Relaxed structures from a DFT study of the intrinsic stacking fault on (111) in a random zinc-blende Ga0.667In0.333As alloy

They can include metastable forms and reference structures, such as a clean host or a free molecule. Learned potentials proposed many of the starting structures, and made any amorphous part.

The alloy (As72Ga48In24), relaxed in r2SCAN:
144
Lattice="12.3366 -7.1226 0 0 14.2451 0 -2.0561 1.1871 20.1762" pbc="T T T"
Ga 2.14 -1.197 0.449
In 10.231 -1.177 0.394
In 0.027 2.35 0.407
Ga 4.137 2.362 0.402
Ga 2.092 5.962 0.377
Ga 6.167 5.974 0.407
Ga 8.158 9.477 0.411
Ga 4.122 9.558 0.441
Ga 6.142 -1.146 0.458
Ga 8.195 2.329 0.457
In 10.25 5.919 0.498
In 0.051 9.493 0.457
As 4.113 2.265 2.869
As 8.386 2.274 2.928
As 1.916 6.002 2.854
As 6.277 5.998 2.873
As 8.108 9.421 2.897
As 4.075 9.7 2.919
As 2.06 -1.176 2.954
As 6.193 -1.142 2.963
As 10.262 -1.104 3.021
As -0.058 2.202 3.009
As 10.29 5.885 3.124
As 0.019 9.513 3.095
Ga 6.176 -3.51 3.718
In 6.245 3.526 3.735
In 4.099 7.204 3.702
In 10.212 -3.588 3.844
Ga 4.113 -0.015 3.785
Ga 8.231 -0.006 3.836
In 2.019 3.548 3.802
Ga 8.256 7.113 3.822
Ga -0.051 7.15 3.832
Ga 2.024 10.758 3.787
Ga 10.302 3.522 3.865
Ga 0.01 14.16 3.851
As 6.289 -3.486 6.188
As 1.941 10.8 6.229
As 8.233 -0.023 6.319
As 4.116 0.202 6.267
As 10.284 3.5 6.342
As -0.144 7.012 6.306
As 8.337 7.034 6.3
As 4.106 7.154 6.297
As 0.001 14.225 6.327
As 1.923 3.538 6.422
As 6.326 3.524 6.353
As 10.241 -3.633 6.453
In 4.132 -2.294 7.081
Ga 2 1.195 7.137
Ga 6.239 1.2 7.108
In 1.955 8.349 7.139
Ga -0.073 11.884 7.129
Ga 8.254 -2.368 7.155
Ga 10.246 1.153 7.167
Ga -0.103 4.7 7.206
In 4.146 4.71 7.178
Ga 8.309 4.716 7.185
Ga 10.303 8.246 7.171
In 6.242 8.335 7.204
As 8.307 -2.469 9.628
As 1.94 1.237 9.598
As 6.315 1.239 9.561
As 10.257 8.226 9.649
As -0.146 11.818 9.606
As 10.291 1.147 9.664
As -0.118 4.688 9.671
As 8.259 4.748 9.678
As 2.017 8.461 9.745
As 4.136 11.785 9.685
As 4.248 4.865 9.763
As 6.191 8.324 9.84
Ga 8.287 -4.785 10.503
In 6.232 -1.175 10.547
Ga 10.239 -1.209 10.488
Ga -0.102 2.338 10.471
In 4.141 2.369 10.483
Ga 8.295 2.389 10.489
Ga 10.256 5.912 10.528
In 2.014 5.966 10.51
Ga -0.065 9.529 10.491
Ga 4.104 9.501 10.539
In 1.995 13.024 10.524
Ga 6.277 5.954 10.557
As 10.139 -1.242 12.97
As -0.121 2.28 12.959
As 8.291 2.362 12.996
As 6.305 5.855 13.014
As 10.301 5.919 13.032
As 8.327 9.426 12.969
As -0.034 9.638 12.955
As 3.993 9.594 12.978
As 2.067 -1.152 13.15
As 4.222 2.308 13.087
As 2.03 5.91 13.093
As 6.169 -1.042 13.158
In 6.202 -3.557 13.848
Ga 10.269 -3.566 13.837
Ga 6.251 3.5 13.816
Ga 10.287 3.586 13.839
Ga 8.273 7.103 13.818
Ga 4.107 0.025 13.943
Ga 8.228 0.044 13.905
In 2.021 3.453 13.905
In 4.168 7.144 13.887
In -0.086 7.174 13.883
Ga 1.992 10.727 13.868
Ga -0.008 14.214 13.855
As 10.295 -3.414 16.33
As 6.161 3.449 16.265
As 10.405 3.495 16.32
As 8.12 7.182 16.28
As 1.987 10.609 16.345
As 0.101 14.169 16.323
As 8.241 0.028 16.399
As 4.099 0.108 16.393
As 6.273 -3.588 16.452
As 1.915 3.487 16.512
As 0.021 7.124 16.504
As 4.096 7.251 16.503
In 10.307 -5.917 17.161
Ga 8.243 -2.337 17.199
Ga 6.164 1.184 17.189
Ga 10.312 1.174 17.207
In 8.245 4.717 17.164
Ga 0.042 11.849 17.183
In 4.101 -2.365 17.26
Ga 2.038 1.155 17.278
In 4.099 4.732 17.283
Ga -0.022 4.785 17.266
Ga 2.026 8.339 17.307
Ga 6.164 8.348 17.252
As 8.112 -2.458 19.676
As 6.029 1.245 19.682
As 0.117 4.812 19.742
As -1.964 8.248 19.663
As 6.083 8.359 19.72
As 0.118 11.939 19.689
As 2.065 1.191 19.772
As 8.115 4.657 19.778
As 2.07 8.371 19.807
As -1.936 15.309 19.771
As 4.1 -2.326 19.89
As 4.128 4.765 19.917

The alloy (As72Ga48In24), relaxed in r2SCAN:
144
Lattice="12.3366 -7.1226 0 0 14.2451 0 0 -2.3742 20.1742" pbc="T T T"
In 12.282 -4.725 0.435
In 2.091 -1.249 0.382
Ga 6.218 -1.172 0.404
Ga 10.237 -1.195 0.391
Ga 4.135 2.378 0.404
Ga 8.227 2.376 0.434
In 2.075 5.929 0.431
Ga 6.203 6.014 0.442
Ga 8.213 -4.722 0.451
In 12.327 2.367 0.453
Ga 10.178 5.919 0.472
Ga 4.158 9.509 0.461
As 6.19 -1.271 2.871
As 10.441 -1.272 2.878
As 3.959 2.434 2.875
As 8.335 2.408 2.892
As 10.141 5.86 2.941
As 6.143 6.152 2.921
As 8.257 -4.714 2.959
As 2.008 -1.378 2.992
As 4.097 9.521 2.959
As 12.316 -4.661 3.05
As 2.065 5.952 3.075
As 0.023 9.447 3.09
In 6.155 3.643 3.684
In 12.278 -7.16 3.832
Ga 6.173 -3.567 3.759
Ga 10.282 -3.55 3.822
In 4.075 -0.023 3.806
In 8.32 -0.047 3.769
Ga 10.318 3.534 3.814
Ga 2 3.596 3.845
Ga 0.017 7.088 3.846
Ga 4.073 7.2 3.768
Ga 8.226 7.181 3.76
Ga 2.06 10.598 3.869
As 3.993 7.238 6.216
As 8.338 7.203 6.217
As 10.285 -3.576 6.309
As 6.171 -3.356 6.251
As 1.914 3.456 6.316
As 10.402 3.466 6.294
As 6.163 3.594 6.284
As 0 7.062 6.329
As 2.054 10.663 6.339
As 12.301 -7.196 6.447
As 3.977 -0.027 6.424
As 8.386 -0.042 6.378
Ga 10.317 -5.922 7.148
Ga 4.058 -2.367 7.139
Ga 8.291 -2.368 7.113
In 4.017 4.791 7.137
Ga 1.981 8.319 7.127
In 6.173 8.398 7.083
Ga 12.299 -2.404 7.164
Ga 1.953 1.14 7.208
In 6.198 1.153 7.175
Ga 10.372 1.156 7.191
In 8.302 4.764 7.196
Ga 0.021 11.809 7.175
As 10.365 -6.023 9.622
As 3.997 -2.319 9.601
As 8.367 -2.326 9.563
As 1.909 8.26 9.607
As 1.939 1.129 9.674
As 10.317 1.19 9.682
As 0.005 4.713 9.661
As 12.31 4.668 9.651
As 4.073 4.908 9.743
As 6.178 8.232 9.688
As 6.297 1.308 9.762
As 8.248 4.76 9.831
Ga 12.297 -4.768 10.485
In 8.283 -4.743 10.544
Ga 1.953 -1.224 10.475
In 6.2 -1.189 10.486
Ga 10.346 -1.171 10.486
In 4.066 2.415 10.516
Ga 12.314 2.353 10.534
Ga 6.166 5.942 10.531
Ga 10.339 5.903 10.493
Ga 1.988 5.968 10.488
In 4.043 9.473 10.54
Ga 8.33 2.388 10.554
As 12.201 -4.807 12.966
As 1.936 -1.287 12.965
As 10.342 -1.204 12.99
As 8.365 2.281 13.012
As 10.381 5.86 12.957
As 6.062 6.029 12.967
As 2.022 6.072 12.952
As 0.025 9.476 13.04
As 6.291 -1.26 13.091
As 4.089 2.36 13.1
As 8.226 -4.619 13.154
As 4.123 9.541 13.168
Ga 12.319 -7.134 13.829
Ga 8.312 -0.068 13.842
Ga 10.326 3.539 13.803
Ga 0 7.138 13.833
Ga 4.058 7.164 13.838
Ga 10.284 -3.524 13.882
In 4.087 -0.106 13.88
In 1.966 3.615 13.9
In 6.24 3.582 13.887
In 8.266 7.115 13.864
Ga 2.042 10.655 13.893
Ga 6.179 -3.54 13.957
As 12.334 -6.98 16.318
As 8.224 -0.116 16.302
As 10.166 3.625 16.26
As 0.106 7.043 16.311
As 4.061 7.04 16.3
As 6.183 -3.455 16.411
As 10.295 -3.536 16.366
As 2.144 10.61 16.374
As 3.985 -0.066 16.48
As 2.067 3.569 16.527
As 6.179 3.694 16.504
As 8.342 7.089 16.473
Ga 2.103 8.24 17.136
Ga 10.3 -5.874 17.203
Ga 8.257 -2.386 17.232
Ga 12.333 -2.396 17.217
Ga 2.028 1.203 17.216
In 10.308 1.18 17.177
In 12.321 4.774 17.192
Ga 4.121 -2.389 17.26
In 6.153 1.181 17.296
Ga 4.104 4.78 17.269
Ga 8.242 4.784 17.298
In 6.16 8.304 17.256
As 2.176 8.184 19.616
As 10.152 -5.864 19.689
As 12.217 -2.445 19.676
As 4.237 -2.327 19.738
As 8.23 -2.345 19.748
As 2.141 1.104 19.669
As 4.225 4.831 19.748
As 10.172 1.25 19.799
As 12.196 4.656 19.812
As 8.232 4.794 19.789
As 6.188 1.231 19.934
As 6.174 8.328 19.886

The alloy (As72Ga48In24), relaxed in r2SCAN:
144
Lattice="12.3366 -7.1226 0 0 14.2451 0 2.0561 1.1871 20.1726" pbc="T T T"
Ga 8.283 -4.687 0.427
Ga 12.234 -4.75 0.442
Ga 10.242 -1.153 0.432
In 4.123 2.319 0.378
Ga 8.284 2.354 0.439
Ga 12.315 2.365 0.416
In 2.003 5.946 0.39
Ga 6.22 5.973 0.416
Ga 10.273 5.966 0.449
Ga 6.251 -1.16 0.455
In 4.107 9.483 0.468
In 2.033 13.015 0.452
As 12.207 -4.813 2.917
As 10.303 -1.151 2.945
As 8.251 2.26 2.896
As 12.515 2.289 2.896
As 6.033 6.017 2.884
As 10.383 5.986 2.904
As 8.219 9.703 2.911
As 6.173 -1.148 2.957
As 4.051 2.191 2.989
As 2.043 6.02 3.018
As 4.117 9.517 3.101
As 2.075 13.001 3.091
Ga 10.291 -3.501 3.747
In 8.217 7.216 3.723
Ga 6.145 10.765 3.748
Ga 8.237 -0.019 3.796
Ga 12.344 0.002 3.808
In 1.994 3.534 3.836
In 6.132 3.541 3.784
In 10.38 3.517 3.757
Ga 12.375 7.108 3.806
Ga 4.057 7.157 3.845
Ga 4.118 -0.083 3.857
Ga 2.075 10.654 3.872
As 10.4 -3.48 6.207
As 6.055 10.8 6.203
As 4.113 -0.02 6.331
As 12.343 -0.017 6.301
As 8.232 0.198 6.274
As 3.969 7.016 6.315
As 12.46 7.034 6.289
As 8.219 7.158 6.313
As 2.058 10.627 6.344
As 2.023 3.492 6.448
As 6.035 3.535 6.408
As 10.443 3.521 6.37
Ga 12.373 -2.362 7.147
In 8.234 -2.296 7.087
Ga 6.115 1.197 7.137
Ga 10.352 1.195 7.113
In 6.067 8.358 7.144
Ga 4.044 11.882 7.124
Ga 2.08 1.126 7.171
Ga 4.015 4.7 7.206
In 8.253 4.708 7.179
Ga 12.424 4.721 7.188
Ga 2.018 8.277 7.162
In 10.364 8.332 7.202
As 12.42 -2.471 9.619
As 2.029 1.106 9.649
As 6.052 1.241 9.6
As 10.418 1.232 9.564
As 3.964 11.817 9.605
As 8.234 -2.457 9.689
As 3.995 4.688 9.671
As 12.369 4.747 9.676
As 2.061 8.272 9.657
As 8.35 4.867 9.766
As 10.299 8.32 9.837
As 6.127 8.465 9.752
Ga 12.392 -4.788 10.496
In 6.098 -1.214 10.535
In 10.343 -1.187 10.539
Ga 4.011 2.338 10.473
In 8.252 2.375 10.493
Ga 12.399 2.385 10.479
Ga 2.013 5.915 10.475
In 6.119 5.971 10.527
Ga 4.044 9.528 10.494
Ga 8.218 9.506 10.544
Ga 2.029 13.036 10.525
Ga 10.388 5.947 10.553
As 12.433 -4.831 12.961
As 3.996 2.281 12.962
As 12.399 2.352 12.981
As 10.429 5.841 13.01
As 1.919 5.879 12.953
As 4.079 9.636 12.959
As 8.118 9.606 12.983
As 2.076 13.04 13.028
As 10.291 -1.059 13.148
As 8.341 2.319 13.101
As 6.142 5.926 13.115
As 6.18 -1.138 13.161
Ga 10.38 3.493 13.84
Ga 2.033 3.552 13.805
Ga 12.384 7.094 13.824
Ga 2.048 10.701 13.816
In 10.33 -3.563 13.884
Ga 4.092 -0.028 13.871
Ga 8.241 0.027 13.929
Ga 12.344 0.035 13.887
In 6.132 3.464 13.917
In 4.009 7.176 13.906
In 8.306 7.15 13.867
Ga 6.107 10.736 13.863
As 4.182 -0.082 16.344
As 10.301 3.442 16.3
As 2.037 3.702 16.283
As 12.227 7.172 16.291
As 2.138 10.604 16.287
As 6.095 10.611 16.334
As 12.352 0.018 16.379
As 8.246 0.106 16.372
As 10.412 -3.591 16.498
As 6.016 3.489 16.528
As 4.09 7.119 16.534
As 8.246 7.26 16.476
Ga 4.104 11.808 17.137
In 8.223 -2.363 17.244
Ga 12.379 -2.314 17.24
Ga 6.171 1.125 17.217
In 2.05 1.233 17.18
Ga 10.309 1.168 17.22
In 8.223 4.744 17.247
In 12.372 4.73 17.239
Ga 4.028 4.752 17.244
Ga 2.033 8.313 17.235
Ga 6.151 8.311 17.217
Ga 10.301 8.346 17.317
As 4 11.776 19.62
As 12.342 -2.31 19.748
As 6.284 1.043 19.673
As 10.296 1.214 19.733
As 14.24 1.263 19.709
As 3.96 4.65 19.709
As 6.273 8.237 19.671
As 14.284 -5.873 19.802
As 10.315 8.357 19.816
As 8.33 -2.306 19.864
As 8.369 4.805 19.868
As 12.348 4.783 19.882

The alloy (As72Ga48In24), relaxed in r2SCAN:
144
Lattice="12.3366 -7.1226 0 0 14.2451 0 0 -2.3742 20.1738" pbc="T T T"
Ga 10.185 -5.89 0.401
Ga 4.156 -2.415 0.421
Ga 8.209 -2.403 0.397
In 12.289 -2.336 0.432
Ga 6.208 1.141 0.375
In 2.1 1.225 0.385
Ga 10.222 1.19 0.4
In 12.326 4.725 0.415
Ga 4.131 4.779 0.412
In 2.071 8.342 0.398
Ga 8.229 4.766 0.473
Ga 6.21 8.279 0.469
As 6.187 1.161 2.83
As 10.181 -5.844 2.88
As 4.081 -2.531 2.907
As 8.223 -2.507 2.886
As 10.417 1.236 2.88
As 8.4 4.834 2.939
As 3.953 4.851 2.901
As 2.033 1.346 2.99
As 2.023 8.301 3.034
As 6.15 8.264 2.971
As 0.073 11.762 3.035
As 12.272 -2.339 3.07
Ga 6.163 -3.6 3.749
In 6.167 3.642 3.678
In 12.285 -7.109 3.818
Ga 10.252 -3.569 3.815
In 4.084 -0.049 3.808
In 8.31 -0.036 3.759
Ga 10.361 3.533 3.796
Ga 1.985 3.636 3.836
Ga 0.002 7.131 3.842
Ga 4.062 7.16 3.754
Ga 8.247 7.169 3.752
Ga 2.075 10.612 3.856
As 3.986 7.219 6.214
As 8.349 7.193 6.221
As 10.284 -3.595 6.313
As 6.17 -3.364 6.252
As 1.903 3.472 6.316
As 10.412 3.451 6.289
As 6.161 3.583 6.287
As 0.002 7.085 6.334
As 2.059 10.673 6.337
As 12.298 -7.183 6.442
As 8.389 -0.05 6.377
As 3.974 -0.043 6.431
Ga 8.29 -2.379 7.114
Ga 1.987 8.327 7.128
In 6.173 8.383 7.075
Ga 10.315 -5.93 7.168
Ga 4.063 -2.377 7.155
Ga 12.29 -2.393 7.159
Ga 1.953 1.147 7.199
In 6.198 1.14 7.176
Ga 10.367 1.153 7.203
In 8.307 4.75 7.193
In 4.018 4.78 7.153
Ga 0.022 11.815 7.168
As 10.365 -6.03 9.635
As 3.998 -2.327 9.612
As 8.366 -2.331 9.567
As 12.312 4.671 9.646
As 1.912 8.262 9.607
As 1.939 1.131 9.666
As 10.315 1.185 9.688
As 0.001 4.717 9.657
As 6.178 8.225 9.683
As 6.296 1.302 9.765
As 8.25 4.754 9.832
As 4.073 4.897 9.756
Ga 12.298 -4.763 10.481
In 8.281 -4.748 10.547
Ga 1.955 -1.218 10.469
In 6.198 -1.192 10.493
Ga 10.344 -1.174 10.493
In 4.065 2.403 10.53
Ga 12.314 2.356 10.527
Ga 6.166 5.939 10.533
Ga 10.34 5.896 10.502
Ga 1.987 5.97 10.484
In 4.048 9.465 10.548
Ga 8.33 2.385 10.559
As 2.022 6.085 12.946
As 12.204 -4.795 12.96
As 1.941 -1.271 12.957
As 10.344 -1.201 12.998
As 8.367 2.28 13.016
As 10.384 5.862 12.967
As 6.061 6.034 12.971
As 0.023 9.488 13.03
As 6.282 -1.257 13.099
As 4.083 2.356 13.116
As 8.229 -4.619 13.158
As 4.124 9.542 13.175
Ga 12.325 -7.12 13.82
Ga 8.308 -0.072 13.841
Ga 10.326 3.539 13.817
Ga 0.002 7.153 13.828
Ga 10.287 -3.524 13.889
In 4.084 -0.107 13.918
In 1.963 3.632 13.896
In 6.24 3.582 13.876
In 8.265 7.115 13.871
Ga 4.055 7.164 13.854
Ga 2.04 10.67 13.87
Ga 6.181 -3.541 13.958
As 8.215 -0.135 16.299
As 0.012 0.157 16.306
As 10.172 3.614 16.28
As 4.05 7.036 16.323
As 0.111 7.066 16.304
As 2.133 10.629 16.343
As 6.185 -3.471 16.411
As 10.301 -3.546 16.377
As 3.978 -0.08 16.528
As 2.057 3.592 16.521
As 6.179 3.68 16.49
As 8.344 7.075 16.481
Ga 2.1 8.284 17.128
Ga 10.311 -5.894 17.2
Ga 8.26 -2.407 17.23
Ga 12.326 -2.364 17.209
Ga 2.029 1.239 17.219
In 10.293 1.157 17.172
In 12.325 4.799 17.178
Ga 4.114 -2.428 17.262
In 6.156 1.177 17.294
Ga 4.11 4.759 17.268
Ga 8.232 4.766 17.297
In 6.161 8.292 17.253
As 2.172 8.398 19.595
As 10.178 -5.967 19.673
As 4.226 -2.471 19.729
As 8.231 -2.413 19.733
As 12.213 -2.264 19.654
As 2.137 1.302 19.664
As 4.236 4.722 19.736
As 10.148 1.134 19.787
As 8.221 4.722 19.777
As 12.204 4.843 19.788
As 6.188 1.173 19.924
As 6.176 8.259 19.875

The alloy (As72Ga48In24), relaxed in r2SCAN:
144
Lattice="12.3366 -7.1226 0 0 14.2451 0 2.0561 1.1871 20.1736" pbc="T T T"
Ga 8.202 -2.374 0.44
In 12.288 -2.321 0.383
Ga 6.196 1.113 0.419
Ga 10.193 1.15 0.414
In 2.108 1.181 0.414
Ga 8.194 4.742 0.431
Ga 4.163 4.783 0.365
In 12.346 4.755 0.405
In 2.075 8.34 0.417
Ga 6.178 8.297 0.436
Ga 10.235 8.352 0.425
Ga 4.147 11.864 0.428
As 4.069 4.904 2.832
As 6.155 1.017 2.906
As 10.262 1.038 2.898
As 8.247 4.759 2.873
As 6.018 8.389 2.915
As 10.447 8.407 2.906
As 4.072 11.854 2.922
As 8.212 -2.403 2.952
As 12.247 -2.289 3.002
As 2.125 1.085 3.034
As 12.49 4.803 3.021
As 1.988 8.346 3.06
In 8.238 7.228 3.722
Ga 6.11 10.729 3.7
Ga 10.286 -3.522 3.768
Ga 4.132 -0.091 3.816
Ga 8.218 -0.045 3.781
Ga 12.306 0.006 3.842
In 6.112 3.529 3.751
In 10.353 3.511 3.775
In 2.045 3.574 3.831
Ga 12.41 7.124 3.824
Ga 4.032 7.167 3.796
Ga 2.095 10.685 3.861
As 10.393 -3.496 6.235
As 6.033 10.787 6.174
As 4.113 -0.023 6.311
As 12.339 -0.019 6.333
As 8.225 0.194 6.273
As 3.958 7.014 6.287
As 12.463 7.031 6.309
As 8.223 7.154 6.32
As 2.078 10.64 6.345
As 6.016 3.521 6.388
As 10.437 3.508 6.391
As 2.035 3.504 6.45
In 8.214 -2.309 7.076
Ga 6.108 1.189 7.134
Ga 10.343 1.185 7.136
In 6.059 8.35 7.129
Ga 4.053 11.889 7.132
Ga 12.372 -2.368 7.157
Ga 2.088 1.132 7.167
Ga 4.019 4.709 7.21
In 8.237 4.696 7.168
Ga 12.427 4.715 7.191
Ga 2.023 8.285 7.161
In 10.363 8.32 7.228
As 12.426 -2.472 9.629
As 2.035 1.11 9.646
As 6.05 1.243 9.597
As 10.421 1.229 9.583
As 3.973 11.826 9.61
As 8.232 -2.461 9.684
As 4.003 4.697 9.674
As 12.375 4.745 9.682
As 2.066 8.277 9.658
As 6.125 8.465 9.739
As 8.348 4.863 9.759
As 10.306 8.316 9.857
Ga 12.401 -4.788 10.51
In 6.106 -1.21 10.54
In 10.341 -1.194 10.545
Ga 4.011 2.345 10.469
In 8.25 2.372 10.492
Ga 12.406 2.386 10.492
Ga 2.018 5.92 10.478
In 6.127 5.977 10.531
Ga 4.047 9.533 10.49
Ga 8.215 9.499 10.537
Ga 2.034 13.041 10.525
Ga 10.385 5.939 10.556
As 12.439 -4.827 12.977
As 3.99 2.287 12.955
As 12.404 2.355 12.997
As 10.42 5.834 13.014
As 1.919 5.885 12.957
As 4.078 9.64 12.953
As 8.111 9.588 12.975
As 2.076 13.048 13.029
As 8.338 2.303 13.098
As 6.141 5.922 13.118
As 6.179 -1.143 13.164
As 10.285 -1.065 13.156
Ga 10.369 3.485 13.839
Ga 2.041 3.566 13.824
Ga 12.378 7.092 13.824
Ga 2.059 10.715 13.827
In 10.316 -3.575 13.875
Ga 4.097 -0.018 13.865
Ga 8.237 0.017 13.946
Ga 12.341 0.033 13.893
In 6.134 3.455 13.901
In 8.301 7.14 13.89
In 4.014 7.184 13.901
Ga 6.111 10.728 13.853
As 4.197 -0.056 16.336
As 10.287 3.43 16.296
As 2.064 3.732 16.31
As 12.224 7.169 16.291
As 2.172 10.636 16.303
As 6.114 10.607 16.32
As 12.357 0.018 16.385
As 8.241 0.094 16.394
As 10.394 -3.607 16.486
As 6.026 3.483 16.507
As 4.108 7.146 16.528
As 8.244 7.239 16.507
In 2.051 1.244 17.142
Ga 4.164 11.846 17.133
Ga 12.354 -2.331 17.216
Ga 6.176 1.141 17.242
Ga 10.308 1.157 17.22
In 12.36 4.715 17.206
Ga 4.086 4.79 17.242
Ga 2.047 8.333 17.207
Ga 6.161 8.324 17.244
In 8.22 -2.377 17.264
In 8.21 4.717 17.271
Ga 10.296 8.336 17.323
As 14.268 1.318 19.649
As 4.236 11.955 19.603
As 14.274 -5.833 19.743
As 12.215 -2.405 19.696
As 6.287 1.097 19.704
As 10.266 1.146 19.722
As 4.203 4.835 19.694
As 6.28 8.286 19.702
As 12.217 4.681 19.828
As 10.284 8.294 19.81
As 8.229 -2.397 19.888
As 8.237 4.691 19.895

The alloy (As72Ga48In24), relaxed in r2SCAN:
144
Lattice="12.3366 -7.1226 0 0 14.2451 0 -2.0561 1.1871 20.1723" pbc="T T T"
Ga 8.193 -2.36 0.381
In 12.292 -2.317 0.365
Ga 6.207 1.114 0.418
In 2.102 1.176 0.427
Ga 10.181 1.184 0.44
Ga 4.181 4.748 0.358
Ga 6.255 8.293 0.43
Ga 10.214 8.309 0.414
In 2.055 8.351 0.4
In -0.024 11.873 0.432
Ga 4.159 -2.381 0.462
Ga 8.229 4.756 0.455
As 4.117 4.75 2.815
As 8.144 -2.294 2.862
As 6.154 1.029 2.903
As 10.208 1.207 2.946
As 8.367 4.811 2.918
As 10.332 8.218 2.899
As 6.341 8.373 2.91
As 2.047 1.033 3.047
As -0.033 4.908 2.974
As 1.895 8.417 3.03
As 4.079 11.835 2.969
As -0.021 11.856 3.059
Ga 6.191 -3.523 3.707
In 6.238 3.524 3.732
In 4.123 7.203 3.721
In 10.233 -3.566 3.806
Ga 4.12 -0.058 3.818
Ga 8.21 -0.013 3.787
In 2.025 3.546 3.827
Ga 10.288 3.543 3.815
Ga 8.316 7.118 3.786
Ga -0.107 7.193 3.832
Ga 2.012 10.738 3.808
Ga -0.02 14.185 3.833
As 6.295 -3.491 6.189
As 8.235 -0.03 6.293
As 4.123 0.191 6.3
As 10.283 3.506 6.314
As -0.17 7.033 6.313
As 8.364 7.023 6.278
As 4.114 7.148 6.321
As 1.935 10.798 6.256
As -0.024 14.241 6.324
As 10.245 -3.63 6.431
As 1.917 3.536 6.446
As 6.327 3.512 6.358
Ga 8.26 -2.369 7.144
In 4.136 -2.309 7.101
Ga 1.992 1.188 7.142
Ga 6.248 1.187 7.115
In 1.951 8.342 7.148
Ga -0.084 11.894 7.126
Ga 10.229 1.167 7.167
Ga -0.112 4.713 7.203
In 4.148 4.701 7.192
Ga 8.312 4.712 7.175
In 6.264 8.324 7.195
Ga 10.296 8.258 7.181
As 8.31 -2.467 9.62
As 1.933 1.233 9.603
As 6.318 1.234 9.567
As -0.152 11.823 9.605
As 10.281 1.157 9.66
As -0.123 4.695 9.669
As 8.259 4.748 9.671
As 10.251 8.236 9.654
As 4.13 11.782 9.703
As 4.238 4.862 9.777
As 6.196 8.32 9.834
As 2.014 8.457 9.755
Ga 8.282 -4.78 10.505
In 6.235 -1.183 10.547
Ga 10.237 -1.201 10.481
Ga -0.104 2.344 10.471
In 4.14 2.362 10.483
Ga 8.292 2.392 10.494
Ga 10.253 5.918 10.524
In 2.005 5.966 10.533
Ga -0.069 9.531 10.488
Ga 4.108 9.493 10.542
In 1.988 13.024 10.538
Ga 6.277 5.948 10.551
As 10.15 -1.234 12.962
As -0.116 2.288 12.958
As 8.297 2.357 12.998
As 6.312 5.841 13.008
As 10.306 5.924 13.025
As 8.328 9.423 12.97
As -0.033 9.638 12.953
As 4.004 9.586 12.981
As 4.23 2.299 13.089
As 2.025 5.915 13.121
As 2.07 -1.149 13.166
As 6.178 -1.06 13.157
Ga 10.267 -3.557 13.822
Ga 6.259 3.488 13.822
Ga 10.288 3.594 13.83
Ga 8.272 7.096 13.81
In 6.208 -3.57 13.874
Ga 4.125 0.017 13.947
Ga 8.232 0.034 13.896
In 2.03 3.449 13.909
In 4.184 7.135 13.886
In -0.093 7.187 13.918
Ga 1.997 10.722 13.86
Ga -0.011 14.226 13.863
As 10.285 -3.394 16.308
As 6.169 3.432 16.275
As 10.397 3.517 16.306
As 8.117 7.17 16.27
As 1.987 10.602 16.332
As 0.084 14.192 16.336
As 8.24 0.012 16.386
As 4.127 0.097 16.397
As 6.276 -3.605 16.484
As 1.92 3.483 16.517
As 4.117 7.238 16.502
As -0.008 7.151 16.551
In 10.274 -5.881 17.145
Ga 8.242 -2.34 17.224
Ga 6.198 1.167 17.207
Ga 10.257 1.215 17.211
In 8.24 4.717 17.18
Ga -0.028 4.785 17.239
Ga 0.046 11.858 17.151
Ga 2.063 1.141 17.254
In 4.11 4.72 17.276
Ga 2.049 8.326 17.285
Ga 6.182 8.325 17.281
In 4.095 11.866 17.255
As 0.118 11.979 19.627
As 10.164 -5.843 19.746
As 8.106 -2.425 19.707
As 2.178 1.096 19.721
As 6.164 1.163 19.705
As 10.133 1.327 19.653
As 0.094 4.826 19.687
As 8.101 4.685 19.798
As 2.188 8.287 19.756
As 6.186 8.269 19.754
As 4.161 4.693 19.9
As 4.111 11.842 19.875
